Relaxed structures: F-43m GaAs(110) on R-3m CuInO2(11-20)

3 cells of GaAs(110) on 2 of CuInO2(11-20), with [1-12] along [2-201]; the film is strained by +2.4% and −4.6% in the plane and +1.4% along its normal. The learned potential PET-MAD placed the film on the substrate, for up to three pairs of terminations. DFT then relaxed up to 6 Å on each side of the interface, with the rest of the substrate held and the rest of the film rigid, and the same atoms of each slab alone.

The interface (36 As, 28 Cu, 36 Ga, 28 In and 56 O atoms), relaxed in r2SCAN+rVV10:
184
Lattice="-3.8097 5.786 0 -7.6194 -5.786 0 0 0 60.48" pbc="T T F"
O -8.395 -1.834 7.32
O -2.68 -1.834 7.32
O -8.748 1.81 7.331
O -3.033 1.81 7.331
In -6.668 -2.906 7.416
Cu -8.572 -0.012 7.45
Cu -2.858 -0.012 7.45
In -4.763 2.88 7.416
In -7.619 2.888 8.847
In -1.905 2.888 8.847
O -7.659 -3.983 8.993
O -5.676 -1.816 8.987
O -5.754 1.803 8.993
O -3.771 3.97 8.987
Cu -5.717 -0.007 9.064
Cu -3.812 5.779 9.064
In -6.666 -2.895 10.599
O -8.573 -1.833 10.568
O -2.859 -1.833 10.568
Cu -8.567 -0.003 10.559
Cu -2.852 -0.003 10.559
O -8.569 1.829 10.571
O -2.855 1.829 10.571
In -4.761 2.891 10.599
O -7.619 -3.955 12.215
In -3.81 -2.893 12.215
O -5.715 -1.831 12.215
Cu -5.715 0 12.215
Cu 0 0 12.215
O -5.715 1.831 12.215
In -1.905 2.893 12.215
O -3.81 3.955 12.215
In -6.667 -2.893 13.865
O -8.572 -1.831 13.865
O -2.857 -1.831 13.865
Cu -8.572 0 13.865
Cu -2.857 0 13.865
O -8.572 1.831 13.865
O -2.857 1.831 13.865
In -4.762 2.893 13.865
O -7.619 -3.955 15.514
In -3.81 -2.893 15.514
O -5.715 -1.831 15.514
Cu -5.715 0 15.514
Cu 0 0 15.514
O -5.715 1.831 15.514
In -1.905 2.893 15.514
O -3.81 3.955 15.514
In -6.667 -2.893 17.164
O -8.572 -1.831 17.164
O -2.857 -1.831 17.164
Cu -8.572 0 17.164
Cu -2.857 0 17.164
O -8.572 1.831 17.164
O -2.857 1.831 17.164
In -4.762 2.893 17.164
O -7.619 -3.955 18.814
In -3.81 -2.893 18.814
O -5.715 -1.831 18.814
Cu -5.715 0 18.814
Cu 0 0 18.814
O -5.715 1.831 18.814
In -1.905 2.893 18.814
O -3.81 3.955 18.814
In -6.667 -2.893 20.463
O -8.572 -1.831 20.463
O -2.857 -1.831 20.463
Cu -8.572 0 20.463
Cu -2.857 0 20.463
O -8.572 1.831 20.463
O -2.857 1.831 20.463
In -4.762 2.893 20.463
O -7.619 -3.955 22.113
In -3.81 -2.893 22.113
O -5.715 -1.831 22.113
Cu -5.715 0 22.113
Cu 0 0 22.113
O -5.715 1.831 22.113
In -1.905 2.893 22.113
O -3.81 3.955 22.113
In -6.667 -2.893 23.763
O -8.572 -1.831 23.763
O -2.857 -1.831 23.763
Cu -8.572 0 23.763
Cu -2.857 0 23.763
O -8.572 1.831 23.763
O -2.857 1.831 23.763
In -4.762 2.893 23.763
O -3.814 3.966 25.341
O -7.619 -3.953 25.4
In -9.524 -2.872 25.392
In -3.821 -2.873 25.409
O -5.727 -1.833 25.438
Cu -0.025 0.008 25.36
O -5.73 1.829 25.436
Cu -5.75 -0.002 25.491
O -8.523 -1.75 26.971
Cu -2.815 0.019 26.978
Cu -8.449 0.074 27.001
O -2.86 1.84 27.031
In -4.766 2.903 27.039
In -6.668 -2.919 27.1
O -2.857 -1.813 27.051
O -8.516 1.903 27.115
O -3.732 4.138 28.3
Cu -0.151 0.093 28.392
Cu -5.917 0.085 28.494
O -7.772 -3.931 28.583
In -9.505 -2.757 28.588
In -3.755 -2.771 28.753
O -5.926 -1.746 28.751
O -5.636 1.911 28.885
Ga -4.641 1.72 30.54
As -3.757 -0.634 30.561
As -8.897 1.427 30.595
Ga -5.82 -2.004 30.703
Ga -10.819 -0.063 30.68
As -2.798 3.305 30.922
As -7.183 -1.463 32.643
Ga -2.647 -1.097 32.648
As -5.839 2.29 32.629
As -0.741 0.42 32.662
Ga -7.812 0.917 32.687
Ga -9.018 -3.027 32.786
Ga -5.867 -2.005 34.657
As -3.911 -0.572 34.675
Ga -10.923 -0.098 34.694
As -9.033 1.401 34.714
Ga -4.586 1.8 34.675
As -2.688 3.304 34.743
Ga -9.026 -2.998 36.715
As -7.11 -1.521 36.715
Ga -2.676 -1.069 36.715
As -0.761 0.408 36.715
Ga -7.756 0.86 36.715
As -5.84 2.336 36.715
Ga -5.851 -2.034 38.739
As -3.936 -0.557 38.739
Ga -10.931 -0.105 38.739
As -9.015 1.372 38.739
Ga -4.581 1.824 38.739
As -2.666 3.301 38.739
Ga -9.026 -2.998 40.764
As -7.11 -1.521 40.764
Ga -2.676 -1.069 40.764
As -0.761 0.408 40.764
Ga -7.756 0.86 40.764
As -5.84 2.336 40.764
Ga -5.851 -2.034 42.788
As -3.936 -0.557 42.788
Ga -10.931 -0.105 42.788
As -9.015 1.372 42.788
Ga -4.581 1.824 42.788
As -2.666 3.301 42.788
Ga -9.026 -2.998 44.813
As -7.11 -1.521 44.813
Ga -2.676 -1.069 44.813
As -0.761 0.408 44.813
Ga -7.756 0.86 44.813
As -5.84 2.336 44.813
Ga -5.851 -2.034 46.837
As -3.936 -0.557 46.837
Ga -10.931 -0.105 46.837
As -9.015 1.372 46.837
Ga -4.581 1.824 46.837
As -2.666 3.301 46.837
Ga -9.011 -3.007 48.841
Ga -2.661 -1.078 48.841
Ga -7.741 0.85 48.841
As -7.086 -1.531 48.878
As -0.737 0.397 48.878
As -5.816 2.326 48.878
As -3.933 -0.55 50.862
As -9.013 1.379 50.862
As -2.664 3.308 50.862
Ga -5.859 -2.022 50.972
Ga -10.939 -0.093 50.972
Ga -4.589 1.836 50.972
Ga -8.638 -3.134 52.5
Ga -2.288 -1.205 52.5
Ga -7.368 0.724 52.5
As -6.905 -1.578 53.165
As -0.556 0.35 53.165
As -5.636 2.279 53.165

The strained slab of F-43m GaAs(110) alone (36 As and 36 Ga atoms), relaxed in r2SCAN+rVV10:
72
Lattice="-3.8097 5.786 0 -7.6194 -5.786 0 0 0 35.84" pbc="T T F"
As -3.745 -0.618 6.533
As -8.822 1.309 6.531
As -2.473 3.239 6.531
Ga -5.474 -2.174 7.2
Ga -10.553 -0.243 7.2
Ga -4.204 1.686 7.2
Ga -9.052 -2.992 8.724
Ga -2.703 -1.063 8.725
Ga -7.782 0.866 8.724
As -7.12 -1.519 8.837
As -0.771 0.409 8.837
As -5.851 2.337 8.837
As -3.923 -0.575 10.811
As -9.002 1.354 10.811
As -2.652 3.283 10.811
Ga -5.849 -2.05 10.858
Ga -10.928 -0.121 10.858
Ga -4.579 1.807 10.858
Ga -9.037 -3.007 12.859
As -7.122 -1.53 12.859
Ga -2.688 -1.078 12.859
As -0.772 0.399 12.859
Ga -7.767 0.85 12.859
As -5.852 2.327 12.859
Ga -5.862 -2.042 14.883
As -3.947 -0.566 14.883
Ga -10.942 -0.114 14.883
As -9.027 1.363 14.883
Ga -4.593 1.815 14.883
As -2.677 3.292 14.883
Ga -9.037 -3.007 16.908
As -7.122 -1.53 16.908
Ga -2.688 -1.078 16.908
As -0.772 0.399 16.908
Ga -7.767 0.85 16.908
As -5.852 2.327 16.908
Ga -5.862 -2.042 18.932
As -3.947 -0.566 18.932
Ga -10.942 -0.114 18.932
As -9.027 1.363 18.932
Ga -4.593 1.815 18.932
As -2.677 3.292 18.932
Ga -9.037 -3.007 20.957
As -7.122 -1.53 20.957
Ga -2.688 -1.078 20.957
As -0.772 0.399 20.957
Ga -7.767 0.85 20.957
As -5.852 2.327 20.957
Ga -5.862 -2.042 22.982
As -3.947 -0.566 22.982
Ga -10.942 -0.114 22.982
As -9.027 1.363 22.982
Ga -4.593 1.815 22.982
As -2.677 3.292 22.982
Ga -9.022 -3.016 24.985
As -7.098 -1.54 25.023
Ga -2.672 -1.087 24.985
As -0.748 0.388 25.023
Ga -7.752 0.841 24.985
As -5.828 2.317 25.023
As -3.945 -0.559 27.006
As -9.024 1.37 27.006
As -2.675 3.299 27.006
Ga -5.871 -2.03 27.116
Ga -10.95 -0.102 27.116
Ga -4.601 1.827 27.116
Ga -8.649 -3.143 28.644
Ga -2.3 -1.214 28.644
Ga -7.379 0.715 28.644
As -6.917 -1.587 29.309
As -0.567 0.341 29.309
As -5.647 2.27 29.309
